Relaxed structures from a DFT study of an S vacancy near the interface of amorphous HfO2 on monolayer MoS2

They can include metastable forms and reference structures, such as a clean host or a free molecule. Learned potentials proposed many of the starting structures, and made any amorphous part.

A periodic cell (H8Hf46Mo16O96S31, charge -1, net moment 1 μB), relaxed in r2SCAN+rVV10:
197
Lattice="12.6898 0 0 0 10.9897 0 0 0 19.6023" pbc="T T T"
S 4.539 1.31 1.532
S 7.732 1.31 1.474
S 10.963 1.324 1.517
S 6.126 4.063 1.502
S 9.368 4.055 1.478
S 12.599 4.117 1.531
S 7.733 6.815 1.474
S 11.039 6.807 1.486
S 12.57 9.505 1.505
S 6.129 9.551 1.539
S 9.366 9.574 1.507
S 1.414 1.318 1.553
S 2.942 4.1 1.582
S 4.439 6.803 1.589
S 2.947 9.505 1.562
Mo 9.335 0.418 3.041
Mo 7.751 3.154 3.021
Mo 9.354 5.899 3.012
Mo 7.748 8.639 3.041
Mo 10.966 8.629 3.039
Mo 2.98 0.386 3.111
Mo 6.155 0.401 3.068
Mo 12.516 0.378 3.084
Mo 1.41 3.149 3.136
Mo 4.571 3.142 3.098
Mo 10.948 3.173 3.062
Mo 6.152 5.896 3.058
Mo 12.603 5.927 3.101
Mo 4.557 8.635 3.111
Mo 2.949 5.851 3.201
Mo 1.38 8.611 3.152
S 7.748 1.338 4.596
S 10.898 1.329 4.616
S 6.192 4.069 4.605
S 9.335 4.085 4.579
S 12.499 4.108 4.65
S 7.77 6.807 4.581
S 10.93 6.79 4.583
S 9.349 9.541 4.557
S 12.507 9.541 4.639
S 6.183 9.556 4.634
S 1.38 1.284 4.653
S 4.584 1.305 4.65
S 3.022 4.038 4.721
S 1.413 6.815 4.717
S 4.604 6.801 4.669
S 2.986 9.544 4.68
H 8.991 10.118 6.656
H 11.287 7.46 6.899
H 8.965 3.426 7.137
O 2.46 2.064 7.243
O 11.88 10.691 7.286
O 9.121 10.785 7.341
O 12.024 2.596 7.36
H 6.26 5.461 7.396
O 12.121 7.537 7.381
Hf 10.687 1.21 7.511
O 1.555 4.779 7.619
O 6.671 6.328 7.552
O 3.611 6.64 7.631
O 5.296 3.896 7.783
O 4.277 9.812 7.83
O 8.896 2.841 7.913
O 1.876 9.797 7.98
Hf 3.068 0.535 8.32
O 5.137 1.111 8.263
Hf 1.005 2.872 8.349
Hf 3.56 4.745 8.255
O 10.99 5.002 8.356
Hf 12.631 9.309 8.414
O 7.53 8.99 8.482
Hf 6.559 2.614 8.646
Hf 0.071 5.843 8.565
Hf 3.227 8.235 8.643
Hf 5.949 10.231 8.845
O 1.271 7.524 9.074
O 7.468 0.694 9.24
O 1.01 1.13 9.306
Hf 7.166 7.056 9.261
O 10.419 0.75 9.421
O 9.082 6.451 9.424
O 10.677 8.873 9.419
Hf 9.068 10.08 9.394
O 2.955 3.222 9.585
O 7.435 4.436 9.56
Hf 9.571 4.419 9.611
O 5.263 8.099 9.583
O 0.574 4.281 9.922
O 3.662 5.586 10.146
O 3.139 0.201 10.324
O 12.153 6.567 10.443
O 0.418 9.719 10.371
O 5.919 2.561 10.516
O 11.095 3.216 10.582
O 3.028 8.313 10.779
O 5.763 10.594 10.78
Hf 10.18 7.376 10.941
O 8.41 8.562 10.851
O 8.53 2.677 10.998
O 6.471 6.25 11.103
Hf 1.138 0.541 11.198
Hf 0.848 7.944 11.185
Hf 10.281 1.587 11.306
Hf 4.585 6.981 11.312
O 8.845 10.954 11.308
Hf 7.075 1.089 11.42
Hf 2.888 4.035 11.43
O 10.222 5.36 11.385
Hf 6.806 4.187 11.552
Hf 12.166 4.702 11.636
Hf 4.008 10.206 11.856
O 1.475 5.491 11.965
O 1.757 2.331 12.094
O 11.611 8.283 12.131
O 12.015 0.784 12.193
O 4.84 4.301 12.266
O 5.217 8.626 12.487
O 2.05 10.277 12.501
Hf 8.232 9.327 12.761
O 6.829 2.465 13.031
O 8.165 4.709 13.027
O 9.253 7.423 12.991
O 1.48 7.924 13.046
O 4.515 0.644 13.05
O 3.73 6.59 13.161
O 7.114 10.915 13.183
O 9.782 1.727 13.29
O 12.288 3.616 13.371
O 9.93 9.865 13.515
O 2.748 4.069 13.677
O 12.172 6.188 13.66
Hf 1.759 6.112 14.001
Hf 11.155 0.393 14.136
Hf 1.301 2.632 14.145
Hf 11.033 7.975 14.064
O 5.998 5.995 14.192
Hf 8.512 3.05 14.279
Hf 5.014 7.798 14.343
Hf 4.608 4.516 14.445
Hf 8.034 6.319 14.391
O 7.171 8.352 14.398
Hf 1.579 9.491 14.392
Hf 5.874 0.92 14.45
O 12.229 9.625 14.55
O 1.688 0.578 14.669
O 3.532 9.13 14.843
O 4.759 2.543 15.12
O 9.976 6.204 15.133
Hf 11.545 4.816 15.179
O 12.421 1.796 15.344
O 0.914 4.604 15.335
O 1.336 7.571 15.391
O 7.502 1.825 15.536
O 10.165 3.305 15.456
O 7.789 4.561 15.503
O 3.403 5.859 15.49
O 5.686 10.324 15.652
O 10.159 0.571 15.806
O 9.902 8.746 15.869
O 2.237 2.637 16.11
O 11.964 6.587 16.42
O 5.226 7.833 16.373
O 7.832 6.958 16.467
O 5.268 4.543 16.584
Hf 7.063 8.922 16.607
O 1.614 9.716 16.648
Hf 1.256 0.759 16.718
Hf 3.875 9.554 16.852
Hf 11.201 2.125 17.038
Hf 4.209 2.507 17.088
Hf 10.143 7.15 17.109
O 8.056 10.568 17.143
O 11.806 4.124 17.162
O 3.321 0.571 17.285
Hf 1.2 4.029 17.307
Hf 7.185 5.101 17.328
Hf 0.795 7.772 17.257
O 12.049 0.159 17.399
Hf 10.234 10.222 17.354
Hf 7.723 1.586 17.509
Hf 3.783 6.034 17.462
O 3.038 7.956 17.795
O 5.774 1.61 17.899
O 1.594 5.972 17.871
O 11.566 8.511 17.926
O 0.519 2.251 18.007
O 3.226 4.045 18.042
O 7.817 3.467 18.13
O 5.624 9.499 18.134
O 9.725 1.304 18.185
O 9.151 5.688 18.214
O 8.896 8.543 18.228
O 5.656 6.096 18.507
H 5.808 10.362 18.535
H 9.523 4.928 18.678
H 5.806 6.755 19.196
H 8.775 8.407 19.175

A periodic cell (H8Hf46Mo16O96S31, charge -1, net moment 1 μB), relaxed in r2SCAN+rVV10:
197
Lattice="12.6898 0 0 0 10.9897 0 0 0 19.6023" pbc="T T T"
S 1.423 1.367 1.544
S 4.547 1.375 1.522
S 7.739 1.36 1.469
S 10.971 1.36 1.512
S 6.134 4.117 1.489
S 9.373 4.097 1.485
S 12.585 4.141 1.525
S 11.043 6.82 1.498
S 7.739 6.863 1.468
S 12.618 9.538 1.514
S 2.994 9.566 1.536
S 6.143 9.611 1.536
S 9.38 9.617 1.493
S 2.933 4.179 1.574
S 4.453 6.889 1.562
Mo 9.342 0.458 3.033
Mo 7.752 3.202 3.019
Mo 9.349 5.942 3.017
Mo 6.149 5.952 3.043
Mo 7.758 8.689 3.032
Mo 10.979 8.665 3.022
Mo 2.995 0.444 3.1
Mo 12.532 0.419 3.076
Mo 6.161 0.462 3.063
Mo 1.407 3.199 3.126
Mo 4.572 3.213 3.081
Mo 10.95 3.199 3.067
Mo 12.569 5.904 3.139
Mo 2.927 5.975 3.148
Mo 1.475 8.659 3.147
Mo 4.571 8.698 3.111
S 9.367 9.58 4.543
S 1.39 1.333 4.642
S 4.59 1.379 4.639
S 7.756 1.385 4.592
S 10.906 1.351 4.614
S 6.187 4.127 4.593
S 9.332 4.124 4.583
S 10.909 6.85 4.591
S 7.762 6.858 4.576
S 6.2 9.615 4.631
S 12.526 9.569 4.615
S 3.015 4.132 4.684
S 12.496 4.11 4.673
S 4.586 6.844 4.652
S 1.394 6.864 4.708
S 3.004 9.615 4.688
H 8.994 10.11 6.654
H 11.304 7.451 6.876
H 8.965 3.416 7.136
O 2.462 2.056 7.242
O 11.878 10.68 7.285
O 9.118 10.777 7.34
O 12.023 2.586 7.365
H 6.262 5.447 7.394
O 12.127 7.525 7.378
Hf 10.686 1.201 7.511
O 6.67 6.316 7.549
O 1.554 4.769 7.618
O 3.611 6.629 7.627
O 5.296 3.883 7.778
O 4.275 9.8 7.829
O 8.896 2.831 7.911
O 1.875 9.784 7.978
Hf 3.067 0.523 8.318
O 5.135 1.098 8.261
Hf 1.007 2.861 8.35
Hf 3.56 4.734 8.251
O 10.989 4.991 8.356
Hf 12.63 9.298 8.41
O 7.528 8.979 8.48
Hf 6.558 2.601 8.645
Hf 0.069 5.832 8.563
Hf 3.225 8.222 8.642
Hf 5.947 10.219 8.844
O 1.271 7.511 9.075
O 7.466 0.682 9.239
O 1.012 1.117 9.304
Hf 7.165 7.045 9.258
O 10.417 0.739 9.42
O 9.079 6.439 9.423
O 10.675 8.861 9.417
Hf 9.067 10.069 9.392
O 2.955 3.211 9.582
O 7.433 4.422 9.558
Hf 9.57 4.407 9.609
O 5.261 8.087 9.581
O 0.575 4.269 9.923
O 3.658 5.576 10.142
O 3.138 0.189 10.323
O 12.15 6.555 10.441
O 0.416 9.707 10.369
O 5.917 2.549 10.514
O 11.094 3.204 10.581
O 3.027 8.302 10.778
O 8.408 8.55 10.849
O 5.762 10.582 10.779
Hf 10.177 7.365 10.939
O 8.528 2.665 10.997
O 6.469 6.238 11.1
Hf 1.136 0.529 11.196
Hf 0.846 7.933 11.183
Hf 10.28 1.575 11.306
Hf 4.583 6.968 11.31
O 8.844 10.942 11.306
Hf 7.073 1.077 11.419
Hf 2.883 4.025 11.427
O 10.219 5.349 11.384
Hf 6.804 4.175 11.55
Hf 12.163 4.691 11.635
Hf 4.006 10.193 11.854
O 1.472 5.482 11.963
O 1.754 2.32 12.091
O 11.608 8.272 12.13
O 12.014 0.772 12.193
O 4.836 4.291 12.262
O 5.215 8.613 12.484
O 2.048 10.265 12.5
Hf 8.229 9.315 12.759
O 6.825 2.454 13.03
O 8.162 4.697 13.025
O 9.251 7.411 12.989
O 1.477 7.913 13.045
O 4.512 0.63 13.05
O 3.726 6.578 13.158
O 7.112 10.903 13.182
O 9.779 1.714 13.29
O 12.285 3.605 13.369
O 9.927 9.852 13.515
O 2.744 4.057 13.674
O 12.168 6.176 13.658
Hf 1.756 6.101 13.999
Hf 11.151 0.38 14.136
Hf 1.298 2.62 14.143
Hf 11.03 7.963 14.063
O 5.994 5.982 14.189
Hf 8.509 3.038 14.278
Hf 5.01 7.785 14.341
Hf 5.871 0.908 14.45
Hf 4.605 4.503 14.441
Hf 8.031 6.306 14.389
O 7.167 8.34 14.395
Hf 1.577 9.479 14.391
O 12.226 9.612 14.55
O 1.685 0.567 14.668
O 3.53 9.12 14.841
O 4.756 2.531 15.118
O 9.973 6.192 15.132
Hf 11.542 4.805 15.176
O 12.417 1.784 15.342
O 0.911 4.593 15.332
O 1.335 7.56 15.389
O 7.499 1.814 15.535
O 10.162 3.293 15.454
O 7.786 4.549 15.502
O 3.401 5.846 15.487
O 5.684 10.315 15.656
O 10.156 0.558 15.806
O 9.894 8.735 15.87
O 2.234 2.626 16.108
O 11.96 6.58 16.414
O 5.224 7.821 16.368
O 7.828 6.946 16.465
O 5.263 4.53 16.584
Hf 7.064 8.91 16.602
O 1.612 9.704 16.646
Hf 1.253 0.748 16.717
Hf 3.875 9.543 16.851
Hf 11.197 2.114 17.037
Hf 4.206 2.496 17.086
Hf 10.139 7.139 17.108
O 8.052 10.558 17.146
O 11.802 4.114 17.159
O 3.318 0.559 17.283
Hf 1.196 4.018 17.305
Hf 7.18 5.09 17.326
Hf 0.792 7.762 17.254
O 12.046 0.148 17.399
Hf 10.229 10.212 17.357
Hf 7.719 1.575 17.51
Hf 3.779 6.022 17.457
O 3.037 7.944 17.792
O 5.77 1.602 17.898
O 1.59 5.961 17.868
O 11.562 8.499 17.927
O 0.514 2.24 18.005
O 3.222 4.033 18.042
O 7.815 3.457 18.129
O 5.626 9.469 18.135
O 9.722 1.294 18.184
O 9.143 5.681 18.214
O 8.891 8.531 18.229
O 5.651 6.092 18.505
H 5.815 10.32 18.557
H 9.514 4.927 18.689
H 5.806 6.791 19.153
H 8.759 8.378 19.171

A periodic cell (H8Hf46Mo16O96S31), relaxed in r2SCAN+rVV10:
197
Lattice="12.6898 0 0 0 10.9897 0 0 0 19.6023" pbc="T T T"
S 1.421 1.294 1.547
S 4.545 1.279 1.535
S 7.735 1.266 1.483
S 10.965 1.278 1.515
S 6.133 4.029 1.498
S 9.365 4.016 1.48
S 12.587 4.084 1.538
S 7.737 6.777 1.486
S 11.034 6.765 1.5
S 9.377 9.524 1.525
S 12.589 9.454 1.52
S 2.946 4.093 1.59
S 4.461 6.787 1.585
S 2.974 9.466 1.564
S 6.133 9.507 1.557
Mo 9.342 0.375 3.048
Mo 7.752 3.115 3.025
Mo 9.355 5.857 3.02
Mo 12.531 0.342 3.079
Mo 2.981 0.355 3.109
Mo 6.155 0.365 3.077
Mo 1.409 3.13 3.133
Mo 4.573 3.119 3.095
Mo 10.948 3.129 3.061
Mo 6.154 5.858 3.061
Mo 12.581 5.883 3.121
Mo 1.423 8.537 3.132
Mo 4.556 8.594 3.133
Mo 7.754 8.595 3.058
Mo 10.983 8.58 3.055
Mo 2.948 5.878 3.178
S 7.753 1.299 4.602
S 10.911 1.287 4.612
S 6.191 4.029 4.609
S 9.336 4.038 4.584
S 10.927 6.744 4.604
S 7.771 6.762 4.595
S 9.364 9.501 4.572
S 12.547 9.493 4.634
S 1.385 1.26 4.652
S 4.58 1.28 4.652
S 3.018 4.038 4.704
S 12.496 4.064 4.66
S 4.593 6.747 4.682
S 1.404 6.772 4.724
S 2.966 9.508 4.685
S 6.187 9.521 4.65
H 9.002 10.121 6.671
H 11.188 7.469 7.03
H 8.983 3.436 7.144
O 2.452 2.071 7.217
O 12.028 2.6 7.327
O 11.869 10.687 7.256
O 9.116 10.81 7.337
H 6.258 5.47 7.412
O 12.085 7.546 7.38
Hf 10.691 1.215 7.531
O 6.668 6.345 7.538
O 1.555 4.795 7.601
O 3.602 6.659 7.615
O 5.292 3.913 7.772
O 4.273 9.831 7.813
O 8.906 2.843 7.912
O 1.871 9.814 7.961
Hf 3.065 0.552 8.313
O 5.134 1.127 8.253
Hf 1.002 2.885 8.334
Hf 3.559 4.764 8.259
O 10.985 5.014 8.341
Hf 12.626 9.321 8.409
O 7.528 9.007 8.473
Hf 6.555 2.628 8.646
Hf 0.068 5.853 8.562
Hf 3.222 8.255 8.632
Hf 5.944 10.245 8.84
O 1.263 7.545 9.053
O 7.466 0.709 9.236
O 1.003 1.145 9.292
Hf 7.165 7.072 9.255
O 10.435 0.748 9.431
O 9.08 6.466 9.416
O 10.671 8.883 9.408
Hf 9.062 10.092 9.399
O 7.435 4.448 9.549
O 2.946 3.233 9.57
Hf 9.57 4.432 9.606
O 5.259 8.118 9.571
O 0.563 4.293 9.903
O 3.664 5.595 10.142
O 3.133 0.215 10.316
O 12.155 6.58 10.438
O 0.412 9.736 10.361
O 5.914 2.578 10.512
O 11.092 3.227 10.574
O 3.022 8.326 10.765
O 8.407 8.575 10.845
O 5.758 10.611 10.774
Hf 10.178 7.388 10.937
O 8.526 2.692 10.995
O 6.466 6.265 11.093
Hf 1.132 0.557 11.189
Hf 0.846 7.962 11.177
Hf 10.278 1.603 11.311
Hf 4.581 7.002 11.303
O 8.842 10.97 11.306
Hf 7.07 1.104 11.418
Hf 2.895 4.04 11.428
O 10.221 5.373 11.377
Hf 6.807 4.203 11.548
Hf 12.166 4.712 11.63
Hf 4.004 10.226 11.853
O 1.478 5.491 11.955
O 1.755 2.344 12.086
O 11.609 8.3 12.124
O 12.015 0.799 12.194
O 4.843 4.309 12.266
O 5.209 8.643 12.48
O 2.044 10.291 12.492
Hf 8.233 9.343 12.757
O 4.511 0.667 13.043
O 6.828 2.48 13.029
O 8.163 4.725 13.025
O 9.252 7.438 12.985
O 1.478 7.935 13.036
O 3.729 6.601 13.152
O 7.109 10.927 13.178
O 9.781 1.741 13.292
O 12.285 3.626 13.366
O 9.93 9.88 13.514
O 12.171 6.198 13.646
O 2.751 4.077 13.672
Hf 1.76 6.122 13.989
Hf 11.156 0.404 14.135
Hf 1.301 2.643 14.139
Hf 11.035 7.988 14.057
O 5.996 6.007 14.193
Hf 8.512 3.067 14.275
Hf 5.01 7.808 14.335
Hf 5.872 0.939 14.444
Hf 4.61 4.524 14.438
Hf 8.032 6.334 14.386
O 7.168 8.368 14.392
Hf 1.58 9.504 14.384
O 12.23 9.635 14.552
O 1.689 0.591 14.667
O 3.535 9.15 14.836
O 4.763 2.559 15.125
O 9.974 6.218 15.127
Hf 11.545 4.83 15.168
O 12.424 1.81 15.345
O 0.913 4.616 15.325
O 1.348 7.583 15.381
O 7.5 1.843 15.531
O 10.165 3.32 15.456
O 7.79 4.577 15.505
O 3.405 5.867 15.483
O 5.688 10.35 15.658
O 10.16 0.588 15.807
O 9.895 8.765 15.869
O 2.241 2.651 16.109
O 11.963 6.613 16.397
O 5.228 7.853 16.366
O 7.83 6.978 16.466
O 5.266 4.556 16.6
Hf 7.067 8.947 16.588
O 1.617 9.729 16.644
Hf 1.257 0.773 16.715
Hf 3.877 9.569 16.844
Hf 11.202 2.143 17.035
Hf 4.211 2.52 17.091
Hf 10.142 7.164 17.099
O 11.807 4.145 17.159
Hf 0.796 7.786 17.242
O 8.057 10.588 17.156
O 3.321 0.584 17.292
Hf 1.2 4.044 17.296
Hf 7.179 5.122 17.323
Hf 10.234 10.238 17.348
O 12.05 0.175 17.407
Hf 7.724 1.609 17.501
Hf 3.782 6.046 17.45
O 3.045 7.97 17.798
O 5.777 1.626 17.912
O 1.592 5.987 17.867
O 11.568 8.519 17.931
O 0.521 2.269 18.01
O 7.806 3.491 18.142
O 3.225 4.059 18.053
O 5.631 9.507 18.137
O 9.725 1.333 18.191
O 9.155 5.705 18.218
O 8.902 8.557 18.23
O 5.655 6.152 18.513
H 5.819 10.382 18.512
H 9.532 4.914 18.621
H 5.822 6.959 19.015
H 8.783 8.409 19.174

A periodic cell (H8Hf46Mo16O96S31, charge +1, net moment 1 μB), relaxed in r2SCAN+rVV10:
197
Lattice="12.6898 0 0 0 10.9897 0 0 0 19.6023" pbc="T T T"
S 1.427 1.278 1.548
S 4.554 1.261 1.544
S 7.738 1.252 1.489
S 10.962 1.262 1.518
S 6.137 4.018 1.505
S 9.363 4.004 1.484
S 12.59 4.068 1.54
S 7.741 6.766 1.495
S 11.035 6.752 1.504
S 12.593 9.436 1.522
S 9.379 9.509 1.529
S 2.954 4.079 1.596
S 4.472 6.771 1.595
S 2.981 9.451 1.574
S 6.138 9.491 1.563
Mo 9.345 0.36 3.049
Mo 7.753 3.102 3.026
Mo 9.357 5.846 3.021
Mo 2.987 0.342 3.113
Mo 6.161 0.348 3.083
Mo 12.531 0.327 3.073
Mo 1.412 3.115 3.132
Mo 4.575 3.102 3.096
Mo 10.952 3.114 3.054
Mo 6.16 5.846 3.066
Mo 12.577 5.866 3.117
Mo 1.425 8.527 3.131
Mo 4.558 8.577 3.141
Mo 7.759 8.583 3.065
Mo 10.988 8.566 3.057
Mo 2.959 5.859 3.178
S 1.386 1.249 4.648
S 7.761 1.285 4.604
S 10.918 1.275 4.604
S 6.196 4.014 4.612
S 9.343 4.024 4.582
S 7.777 6.748 4.598
S 10.932 6.729 4.606
S 9.372 9.49 4.575
S 12.549 9.483 4.635
S 4.584 1.267 4.652
S 3.02 4.02 4.705
S 12.497 4.048 4.657
S 4.599 6.729 4.69
S 1.406 6.755 4.721
S 2.968 9.492 4.689
S 6.192 9.505 4.655
H 9.026 10.117 6.69
H 11.132 7.466 7.118
O 2.44 2.059 7.19
H 9.007 3.442 7.157
O 11.858 10.681 7.238
O 12.032 2.596 7.298
O 9.112 10.828 7.334
H 6.266 5.475 7.418
O 12.058 7.546 7.376
O 6.68 6.35 7.523
Hf 10.694 1.217 7.557
O 1.556 4.798 7.587
O 3.598 6.668 7.598
O 5.29 3.92 7.761
O 4.271 9.837 7.804
O 8.919 2.836 7.912
O 1.867 9.819 7.947
O 5.131 1.132 8.245
Hf 3.061 0.555 8.311
Hf 1 2.889 8.322
Hf 3.56 4.774 8.258
O 10.982 5.014 8.334
Hf 12.621 9.322 8.406
O 7.528 9.014 8.468
Hf 6.552 2.631 8.649
Hf 0.066 5.855 8.562
Hf 3.218 8.261 8.626
Hf 5.941 10.25 8.84
O 1.257 7.553 9.038
O 7.464 0.715 9.236
O 0.997 1.151 9.284
Hf 7.166 7.078 9.251
O 10.449 0.74 9.446
O 9.079 6.47 9.414
O 10.665 8.884 9.401
Hf 9.059 10.095 9.406
O 7.435 4.447 9.543
O 2.941 3.232 9.551
Hf 9.57 4.436 9.609
O 5.257 8.123 9.562
O 0.559 4.294 9.891
O 3.664 5.596 10.136
O 3.126 0.217 10.311
O 12.156 6.582 10.436
O 0.407 9.741 10.353
O 5.908 2.583 10.511
O 11.091 3.226 10.572
O 3.017 8.327 10.757
O 8.405 8.579 10.843
O 5.753 10.617 10.771
Hf 10.177 7.39 10.938
O 8.524 2.697 11
O 6.463 6.268 11.084
Hf 1.125 0.561 11.184
Hf 0.844 7.969 11.173
Hf 10.276 1.609 11.323
Hf 4.578 7.007 11.299
O 8.839 10.975 11.309
Hf 7.066 1.109 11.421
Hf 2.896 4.035 11.423
O 10.222 5.375 11.376
Hf 6.807 4.208 11.547
Hf 12.168 4.712 11.629
O 1.481 5.484 11.949
Hf 4 10.233 11.852
O 1.752 2.348 12.079
O 11.607 8.305 12.123
O 12.013 0.801 12.203
O 4.841 4.313 12.263
O 5.203 8.646 12.476
O 2.038 10.295 12.487
Hf 8.233 9.348 12.758
O 4.508 0.674 13.042
O 6.825 2.485 13.031
O 8.16 4.73 13.027
O 9.252 7.442 12.985
O 1.476 7.936 13.032
O 3.729 6.603 13.149
O 7.105 10.93 13.178
O 9.779 1.743 13.301
O 12.282 3.626 13.365
O 9.929 9.883 13.522
O 12.17 6.199 13.639
O 2.751 4.075 13.668
Hf 1.761 6.122 13.983
Hf 11.155 0.406 14.143
Hf 1.3 2.644 14.137
Hf 11.037 7.99 14.055
O 5.995 6.009 14.196
Hf 8.511 3.073 14.278
Hf 5.008 7.811 14.331
Hf 5.869 0.946 14.441
Hf 4.61 4.524 14.433
Hf 8.03 6.339 14.386
O 7.166 8.375 14.39
Hf 1.581 9.507 14.38
O 12.23 9.636 14.56
O 1.688 0.595 14.669
O 3.539 9.161 14.833
O 4.765 2.566 15.132
O 9.972 6.223 15.127
Hf 11.545 4.834 15.162
O 0.912 4.619 15.321
O 12.425 1.814 15.354
O 1.361 7.585 15.377
O 7.498 1.849 15.534
O 10.163 3.326 15.461
O 7.791 4.583 15.514
O 3.405 5.863 15.482
O 5.691 10.364 15.669
O 10.159 0.596 15.82
O 9.885 8.776 15.88
O 2.243 2.655 16.112
O 11.963 6.631 16.38
O 5.231 7.861 16.363
O 7.828 6.985 16.47
O 5.265 4.56 16.616
Hf 7.072 8.959 16.579
O 1.62 9.733 16.644
Hf 1.257 0.777 16.717
Hf 3.879 9.574 16.842
Hf 11.203 2.152 17.038
Hf 4.21 2.524 17.097
Hf 10.14 7.167 17.095
O 11.807 4.157 17.16
Hf 0.798 7.791 17.234
O 8.057 10.598 17.18
O 3.321 0.589 17.302
Hf 1.2 4.05 17.291
Hf 7.171 5.133 17.323
O 12.049 0.181 17.421
Hf 3.78 6.049 17.445
Hf 10.234 10.242 17.354
Hf 7.724 1.622 17.501
O 3.051 7.976 17.805
O 5.779 1.634 17.929
O 1.59 5.993 17.868
O 11.569 8.517 17.942
O 0.522 2.279 18.019
O 3.223 4.062 18.068
O 5.636 9.503 18.146
O 9.724 1.351 18.207
O 7.796 3.504 18.162
O 9.157 5.716 18.234
O 8.903 8.557 18.238
O 5.651 6.19 18.526
H 5.832 10.385 18.501
H 9.537 4.901 18.581
H 5.812 7.066 18.901
H 8.771 8.374 19.173
